Relaxed structures from a DFT study of Mo(NH)F6 adsorbed on Mo/N-terminated β-Mo2N(001)

They can include metastable forms and reference structures, such as a clean host or a free molecule. Learned potentials proposed many of the starting structures, and made any amorphous part.

A slab (F6HMo73N37, net moment 0.7 μB), relaxed in rev-vdW-DF2 with the first 72 atoms held:
117
Lattice="12.0037 0 0 -3.0009 9.0027 0 0 0 27.5" pbc="T T F"
Mo 1.511 1.5 6
Mo 7.512 1.5 6
Mo -1.49 4.501 6
Mo 4.511 4.501 6
Mo 1.51 7.502 6
Mo 7.512 7.502 6
N 0.01 0 6.094
N 6.012 0 6.094
N 3.011 3.001 6.094
N 9.013 3.001 6.094
N 0.01 6.002 6.094
N 6.012 6.002 6.094
Mo 4.511 1.5 6.189
Mo 10.513 1.5 6.189
Mo 1.511 4.501 6.189
Mo 7.512 4.501 6.189
Mo -1.49 7.502 6.189
Mo 4.511 7.502 6.189
Mo 3.011 0 7.997
Mo 9.013 0 7.997
Mo 0.01 3.001 7.997
Mo 6.012 3.001 7.997
Mo 3.011 6.002 7.997
Mo 9.013 6.002 7.997
N 1.511 1.5 8.091
N 7.512 1.5 8.091
N -1.49 4.501 8.091
N 4.511 4.501 8.091
N 1.51 7.502 8.091
N 7.512 7.502 8.091
Mo 0.01 0 8.185
Mo 6.012 0 8.185
Mo 3.011 3.001 8.185
Mo 9.013 3.001 8.185
Mo 0.01 6.002 8.185
Mo 6.012 6.002 8.185
Mo 4.511 1.5 9.993
Mo 10.513 1.5 9.993
Mo 1.511 4.501 9.993
Mo 7.512 4.501 9.993
Mo -1.49 7.502 9.993
Mo 4.511 7.502 9.993
N 3.011 0 10.088
N 9.013 0 10.088
N 0.01 3.001 10.088
N 6.012 3.001 10.088
N 3.011 6.002 10.088
N 9.013 6.002 10.088
Mo 1.511 1.5 10.182
Mo 7.512 1.5 10.182
Mo -1.49 4.501 10.182
Mo 4.511 4.501 10.182
Mo 1.51 7.502 10.182
Mo 7.512 7.502 10.182
Mo 0.01 0 11.99
Mo 6.012 0 11.99
Mo 3.011 3.001 11.99
Mo 9.013 3.001 11.99
Mo 0.01 6.002 11.99
Mo 6.012 6.002 11.99
N 4.511 1.5 12.084
N 10.513 1.5 12.084
N 1.511 4.501 12.084
N 7.512 4.501 12.084
N -1.49 7.502 12.084
N 4.511 7.502 12.084
Mo 3.011 0 12.178
Mo 9.013 0 12.178
Mo 0.01 3.001 12.178
Mo 6.012 3.001 12.178
Mo 3.011 6.002 12.178
Mo 9.013 6.002 12.178
N 6.014 -0.001 14.023
N 6.008 6.003 14.02
N 0.011 0.004 14.058
Mo 7.512 1.487 14.122
N 3.003 3.002 14.057
N 9.022 3.001 14.058
Mo 4.522 4.501 14.111
N 0.009 6 14.055
Mo 1.52 7.513 14.123
Mo 7.501 7.492 14.13
Mo 1.506 1.511 14.164
Mo -1.485 4.492 14.163
Mo 4.532 1.498 14.274
Mo 10.516 1.502 14.267
Mo 1.503 4.502 14.267
Mo 7.488 4.503 14.272
Mo -1.491 7.508 14.258
Mo 4.515 7.511 14.302
Mo 0.037 0.009 16.048
Mo 0.011 3.004 15.969
Mo 3.003 2.976 16.048
Mo 6.017 2.996 15.96
Mo 9.01 3.041 16.048
Mo -0.035 6 16.045
Mo 9.032 6.009 15.958
Mo -0.017 8.995 15.96
Mo 5.996 8.976 16.007
Mo 5.983 0.016 16.113
Mo 3.038 6.017 16.074
Mo 6.014 6.003 16.102
N 7.519 1.518 16.234
N 4.531 4.456 16.227
N 1.454 7.517 16.233
N 7.554 7.49 16.242
N 1.502 1.512 16.352
N -1.489 4.494 16.352
F 5.706 8.647 18.032
F 5.828 6.186 18.107
N 3.178 6.261 18.086
F 3.093 8.925 18.115
H 2.254 6.225 18.54
Mo 4.351 7.398 19.148
F 4.59 8.956 20.169
F 2.833 7.267 20.262
F 5.204 6.319 20.392

A slab (F6HMo73N37), relaxed in rev-vdW-DF2 with the first 72 atoms held:
117
Lattice="12.0037 0 0 -3.0009 9.0027 0 0 0 27.5" pbc="T T F"
Mo 1.511 1.5 6
Mo 7.512 1.5 6
Mo -1.49 4.501 6
Mo 4.511 4.501 6
Mo 1.51 7.502 6
Mo 7.512 7.502 6
N 0.01 0 6.094
N 6.012 0 6.094
N 3.011 3.001 6.094
N 9.013 3.001 6.094
N 0.01 6.002 6.094
N 6.012 6.002 6.094
Mo 4.511 1.5 6.189
Mo 10.513 1.5 6.189
Mo 1.511 4.501 6.189
Mo 7.512 4.501 6.189
Mo -1.49 7.502 6.189
Mo 4.511 7.502 6.189
Mo 3.011 0 7.997
Mo 9.013 0 7.997
Mo 0.01 3.001 7.997
Mo 6.012 3.001 7.997
Mo 3.011 6.002 7.997
Mo 9.013 6.002 7.997
N 1.511 1.5 8.091
N 7.512 1.5 8.091
N -1.49 4.501 8.091
N 4.511 4.501 8.091
N 1.51 7.502 8.091
N 7.512 7.502 8.091
Mo 0.01 0 8.185
Mo 6.012 0 8.185
Mo 3.011 3.001 8.185
Mo 9.013 3.001 8.185
Mo 0.01 6.002 8.185
Mo 6.012 6.002 8.185
Mo 4.511 1.5 9.993
Mo 10.513 1.5 9.993
Mo 1.511 4.501 9.993
Mo 7.512 4.501 9.993
Mo -1.49 7.502 9.993
Mo 4.511 7.502 9.993
N 3.011 0 10.088
N 9.013 0 10.088
N 0.01 3.001 10.088
N 6.012 3.001 10.088
N 3.011 6.002 10.088
N 9.013 6.002 10.088
Mo 1.511 1.5 10.182
Mo 7.512 1.5 10.182
Mo -1.49 4.501 10.182
Mo 4.511 4.501 10.182
Mo 1.51 7.502 10.182
Mo 7.512 7.502 10.182
Mo 0.01 0 11.99
Mo 6.012 0 11.99
Mo 3.011 3.001 11.99
Mo 9.013 3.001 11.99
Mo 0.01 6.002 11.99
Mo 6.012 6.002 11.99
N 4.511 1.5 12.084
N 10.513 1.5 12.084
N 1.511 4.501 12.084
N 7.512 4.501 12.084
N -1.49 7.502 12.084
N 4.511 7.502 12.084
Mo 3.011 0 12.178
Mo 9.013 0 12.178
Mo 0.01 3.001 12.178
Mo 6.012 3.001 12.178
Mo 3.011 6.002 12.178
Mo 9.013 6.002 12.178
N 0.007 0.003 14.039
N 0.013 6 14.04
N 6.013 0.005 14.054
Mo 1.498 1.49 14.128
N 3.018 2.998 14.055
N 9.009 3.003 14.057
Mo -1.476 4.506 14.13
N 6.01 6 14.057
Mo 1.494 7.493 14.129
Mo 7.519 7.517 14.13
Mo 7.514 1.502 14.161
Mo 4.513 4.496 14.161
Mo 4.505 1.489 14.275
Mo 10.532 1.5 14.275
Mo 1.491 4.501 14.275
Mo 7.504 4.496 14.267
Mo -1.494 7.5 14.288
Mo 4.513 7.504 14.254
Mo 3.073 0.063 16.021
Mo 9.012 2.945 16.046
Mo 0.01 3.009 15.97
Mo 6.017 3.003 15.957
Mo 2.99 3.06 16.045
Mo 3.019 6.014 15.964
Mo 5.958 5.996 16.047
Mo 8.978 5.97 15.969
Mo 3.068 8.984 16.045
Mo 6.014 8.992 15.965
Mo -0.03 6.035 16.108
Mo -2.958 8.963 16.107
N 1.498 1.533 16.244
N 10.504 4.473 16.244
N 1.547 7.485 16.246
N 7.475 7.502 16.244
N 7.507 1.496 16.35
N 4.511 4.489 16.35
F 3.281 0.269 17.945
F 8.971 5.965 18.044
F -0.485 6.481 18.11
F -2.514 8.511 18.109
Mo -1.925 7.071 19.464
F -1.634 5.445 20.335
F 8.451 7.357 20.334
N -0.867 8.135 20.279
H -0.163 8.851 20.469

A slab (F6HMo73N37), relaxed in rev-vdW-DF2 with the first 72 atoms held:
117
Lattice="12.0037 0 0 -3.0009 9.0027 0 0 0 27.5" pbc="T T F"
Mo 1.511 1.5 6
Mo 7.512 1.5 6
Mo -1.49 4.501 6
Mo 4.511 4.501 6
Mo 1.51 7.502 6
Mo 7.512 7.502 6
N 0.01 0 6.094
N 6.012 0 6.094
N 3.011 3.001 6.094
N 9.013 3.001 6.094
N 0.01 6.002 6.094
N 6.012 6.002 6.094
Mo 4.511 1.5 6.189
Mo 10.513 1.5 6.189
Mo 1.511 4.501 6.189
Mo 7.512 4.501 6.189
Mo -1.49 7.502 6.189
Mo 4.511 7.502 6.189
Mo 3.011 0 7.997
Mo 9.013 0 7.997
Mo 0.01 3.001 7.997
Mo 6.012 3.001 7.997
Mo 3.011 6.002 7.997
Mo 9.013 6.002 7.997
N 1.511 1.5 8.091
N 7.512 1.5 8.091
N -1.49 4.501 8.091
N 4.511 4.501 8.091
N 1.51 7.502 8.091
N 7.512 7.502 8.091
Mo 0.01 0 8.185
Mo 6.012 0 8.185
Mo 3.011 3.001 8.185
Mo 9.013 3.001 8.185
Mo 0.01 6.002 8.185
Mo 6.012 6.002 8.185
Mo 4.511 1.5 9.993
Mo 10.513 1.5 9.993
Mo 1.511 4.501 9.993
Mo 7.512 4.501 9.993
Mo -1.49 7.502 9.993
Mo 4.511 7.502 9.993
N 3.011 0 10.088
N 9.013 0 10.088
N 0.01 3.001 10.088
N 6.012 3.001 10.088
N 3.011 6.002 10.088
N 9.013 6.002 10.088
Mo 1.511 1.5 10.182
Mo 7.512 1.5 10.182
Mo -1.49 4.501 10.182
Mo 4.511 4.501 10.182
Mo 1.51 7.502 10.182
Mo 7.512 7.502 10.182
Mo 0.01 0 11.99
Mo 6.012 0 11.99
Mo 3.011 3.001 11.99
Mo 9.013 3.001 11.99
Mo 0.01 6.002 11.99
Mo 6.012 6.002 11.99
N 4.511 1.5 12.084
N 10.513 1.5 12.084
N 1.511 4.501 12.084
N 7.512 4.501 12.084
N -1.49 7.502 12.084
N 4.511 7.502 12.084
Mo 3.011 0 12.178
Mo 9.013 0 12.178
Mo 0.01 3.001 12.178
Mo 6.012 3.001 12.178
Mo 3.011 6.002 12.178
Mo 9.013 6.002 12.178
N -0.011 6.017 14.039
N -2.99 9.002 14.04
N 3.017 9.001 14.047
Mo 1.55 1.47 14.113
N 3.005 2.999 14.126
N 9.01 2.999 14.054
Mo 4.506 4.502 14.123
Mo 10.48 4.519 14.129
N 6.016 6.011 14.056
Mo 7.522 1.499 14.154
Mo 4.553 1.562 14.217
Mo 1.5 4.521 14.249
Mo -1.579 7.452 14.249
Mo 1.521 7.494 14.153
Mo 7.52 7.516 14.168
Mo 10.506 1.469 14.266
Mo 7.503 4.503 14.273
Mo 4.488 7.495 14.263
Mo 0.032 3.032 15.912
Mo 6.033 2.99 15.948
Mo 5.973 0.02 16.032
Mo 9.025 2.99 16.041
Mo -0.023 6.026 16.02
Mo 3.003 5.974 15.967
Mo 5.985 6.018 16.049
Mo 8.992 5.987 15.968
Mo 5.979 8.996 15.974
Mo 0.071 8.965 16.06
Mo 8.897 8.951 16.105
N 1.425 1.409 16.201
Mo 3.131 3.013 16.229
N 7.516 1.494 16.33
N 4.561 4.516 16.285
N 10.488 4.526 16.293
N 1.556 7.429 16.313
N 7.444 7.456 16.352
N 3.784 1.433 17.378
F 0.342 2.996 17.902
F -0.656 8.505 18.002
F 0.099 0.379 18.128
H 4.451 1.376 18.16
Mo 1.921 1.586 18.356
F 2.808 3.468 18.358
F 3.197 1.093 19.704
F 1.05 2.068 19.942

A slab (F6HMo73N37), relaxed in rev-vdW-DF2 with the first 72 atoms held:
117
Lattice="12.0037 0 0 -3.0009 9.0027 0 0 0 27.5" pbc="T T F"
Mo 1.511 1.5 6
Mo 7.512 1.5 6
Mo -1.49 4.501 6
Mo 4.511 4.501 6
Mo 1.51 7.502 6
Mo 7.512 7.502 6
N 0.01 0 6.094
N 6.012 0 6.094
N 3.011 3.001 6.094
N 9.013 3.001 6.094
N 0.01 6.002 6.094
N 6.012 6.002 6.094
Mo 4.511 1.5 6.189
Mo 10.513 1.5 6.189
Mo 1.511 4.501 6.189
Mo 7.512 4.501 6.189
Mo -1.49 7.502 6.189
Mo 4.511 7.502 6.189
Mo 3.011 0 7.997
Mo 9.013 0 7.997
Mo 0.01 3.001 7.997
Mo 6.012 3.001 7.997
Mo 3.011 6.002 7.997
Mo 9.013 6.002 7.997
N 1.511 1.5 8.091
N 7.512 1.5 8.091
N -1.49 4.501 8.091
N 4.511 4.501 8.091
N 1.51 7.502 8.091
N 7.512 7.502 8.091
Mo 0.01 0 8.185
Mo 6.012 0 8.185
Mo 3.011 3.001 8.185
Mo 9.013 3.001 8.185
Mo 0.01 6.002 8.185
Mo 6.012 6.002 8.185
Mo 4.511 1.5 9.993
Mo 10.513 1.5 9.993
Mo 1.511 4.501 9.993
Mo 7.512 4.501 9.993
Mo -1.49 7.502 9.993
Mo 4.511 7.502 9.993
N 3.011 0 10.088
N 9.013 0 10.088
N 0.01 3.001 10.088
N 6.012 3.001 10.088
N 3.011 6.002 10.088
N 9.013 6.002 10.088
Mo 1.511 1.5 10.182
Mo 7.512 1.5 10.182
Mo -1.49 4.501 10.182
Mo 4.511 4.501 10.182
Mo 1.51 7.502 10.182
Mo 7.512 7.502 10.182
Mo 0.01 0 11.99
Mo 6.012 0 11.99
Mo 3.011 3.001 11.99
Mo 9.013 3.001 11.99
Mo 0.01 6.002 11.99
Mo 6.012 6.002 11.99
N 4.511 1.5 12.084
N 10.513 1.5 12.084
N 1.511 4.501 12.084
N 7.512 4.501 12.084
N -1.49 7.502 12.084
N 4.511 7.502 12.084
Mo 3.011 0 12.178
Mo 9.013 0 12.178
Mo 0.01 3.001 12.178
Mo 6.012 3.001 12.178
Mo 3.011 6.002 12.178
Mo 9.013 6.002 12.178
N 6.003 6.011 14.031
N 3.016 8.998 14.018
N 0.012 0.003 14.059
Mo 7.519 1.483 14.133
N 3.003 3.003 14.058
N 9.02 2.999 14.058
Mo 4.505 4.522 14.131
N 0.009 5.998 14.06
Mo 1.528 7.503 14.141
Mo 7.491 7.501 14.144
Mo 1.507 1.51 14.162
Mo -1.49 4.495 14.163
Mo 4.531 1.5 14.267
Mo 10.513 1.494 14.264
Mo 1.516 4.505 14.263
Mo 7.502 4.506 14.267
Mo -1.494 7.495 14.263
Mo 4.514 7.499 14.303
Mo 6.005 2.993 15.944
Mo 0.012 3.002 15.966
Mo 3.003 2.966 16.05
Mo 9.036 3.01 16.048
Mo 3.051 6.038 16.026
Mo 9.054 6.02 15.956
Mo -0.021 8.992 15.957
Mo 5.974 8.963 16.028
Mo 0.032 0.008 16.051
Mo 5.959 0.037 16.089
Mo 6.103 5.922 16.137
Mo 0.002 5.987 16.051
N 7.509 1.525 16.247
N 4.505 4.474 16.242
N 1.504 1.503 16.348
N 1.474 7.511 16.255
N 7.55 7.5 16.256
N -1.483 4.497 16.351
F 6.384 5.618 18.026
F 5.968 0.044 18.138
F 3.513 6.49 18.071
F 5.52 8.492 18.072
Mo 4.14 7.868 19.465
N 5.214 6.783 20.225
F 7.463 0.463 20.377
H 5.917 6.059 20.391
F 2.539 7.557 20.374

A slab (F6HMo73N37, net moment 0.8 μB), relaxed in rev-vdW-DF2 with the first 72 atoms held:
117
Lattice="12.0037 0 0 -3.0009 9.0027 0 0 0 27.5" pbc="T T F"
Mo 1.511 1.5 6
Mo 7.512 1.5 6
Mo -1.49 4.501 6
Mo 4.511 4.501 6
Mo 1.51 7.502 6
Mo 7.512 7.502 6
N 0.01 0 6.094
N 6.012 0 6.094
N 3.011 3.001 6.094
N 9.013 3.001 6.094
N 0.01 6.002 6.094
N 6.012 6.002 6.094
Mo 4.511 1.5 6.189
Mo 10.513 1.5 6.189
Mo 1.511 4.501 6.189
Mo 7.512 4.501 6.189
Mo -1.49 7.502 6.189
Mo 4.511 7.502 6.189
Mo 3.011 0 7.997
Mo 9.013 0 7.997
Mo 0.01 3.001 7.997
Mo 6.012 3.001 7.997
Mo 3.011 6.002 7.997
Mo 9.013 6.002 7.997
N 1.511 1.5 8.091
N 7.512 1.5 8.091
N -1.49 4.501 8.091
N 4.511 4.501 8.091
N 1.51 7.502 8.091
N 7.512 7.502 8.091
Mo 0.01 0 8.185
Mo 6.012 0 8.185
Mo 3.011 3.001 8.185
Mo 9.013 3.001 8.185
Mo 0.01 6.002 8.185
Mo 6.012 6.002 8.185
Mo 4.511 1.5 9.993
Mo 10.513 1.5 9.993
Mo 1.511 4.501 9.993
Mo 7.512 4.501 9.993
Mo -1.49 7.502 9.993
Mo 4.511 7.502 9.993
N 3.011 0 10.088
N 9.013 0 10.088
N 0.01 3.001 10.088
N 6.012 3.001 10.088
N 3.011 6.002 10.088
N 9.013 6.002 10.088
Mo 1.511 1.5 10.182
Mo 7.512 1.5 10.182
Mo -1.49 4.501 10.182
Mo 4.511 4.501 10.182
Mo 1.51 7.502 10.182
Mo 7.512 7.502 10.182
Mo 0.01 0 11.99
Mo 6.012 0 11.99
Mo 3.011 3.001 11.99
Mo 9.013 3.001 11.99
Mo 0.01 6.002 11.99
Mo 6.012 6.002 11.99
N 4.511 1.5 12.084
N 10.513 1.5 12.084
N 1.511 4.501 12.084
N 7.512 4.501 12.084
N -1.49 7.502 12.084
N 4.511 7.502 12.084
Mo 3.011 0 12.178
Mo 9.013 0 12.178
Mo 0.01 3.001 12.178
Mo 6.012 3.001 12.178
Mo 3.011 6.002 12.178
Mo 9.013 6.002 12.178
N 6.013 -0.001 14.025
N 0.008 6 14.023
Mo 1.514 7.503 13.987
N 0.009 -0.001 14.066
N 3.01 2.998 14.061
N 9.012 3 14.073
N 6.011 6.001 14.063
Mo 1.503 1.512 14.16
Mo 7.497 1.482 14.168
Mo -1.475 4.518 14.168
Mo 4.521 4.487 14.152
Mo 7.513 7.504 14.171
Mo 4.523 1.496 14.288
Mo 10.518 1.505 14.272
Mo 1.479 4.489 14.274
Mo 7.503 4.493 14.271
Mo -1.478 7.496 14.276
Mo 4.519 7.528 14.267
Mo 9.039 0.003 15.97
Mo 0.001 2.974 15.979
Mo 6.019 3.025 15.98
Mo 2.975 6.019 16.043
Mo 8.983 5.993 15.965
N 1.505 7.513 16.029
Mo 0.022 8.976 15.99
Mo 6.067 0.055 16.094
Mo 3.012 3.013 16.052
Mo 9.012 3.008 16.061
Mo -0.039 5.963 16.089
Mo 6.018 6.009 16.053
Mo -2.987 8.997 16.057
N 1.506 1.515 16.324
N 7.551 1.525 16.33
N 4.534 4.49 16.319
N 10.485 4.484 16.331
N 7.516 7.505 16.353
N 2.772 6.222 18.037
F 0.261 8.668 18.048
F 0.155 6.199 18.071
F 2.866 8.908 18.087
H 3.59 5.904 18.578
Mo 1.643 7.431 19.143
F 3.15 7.188 20.249
F 1.468 8.989 20.187
F 0.716 6.398 20.376
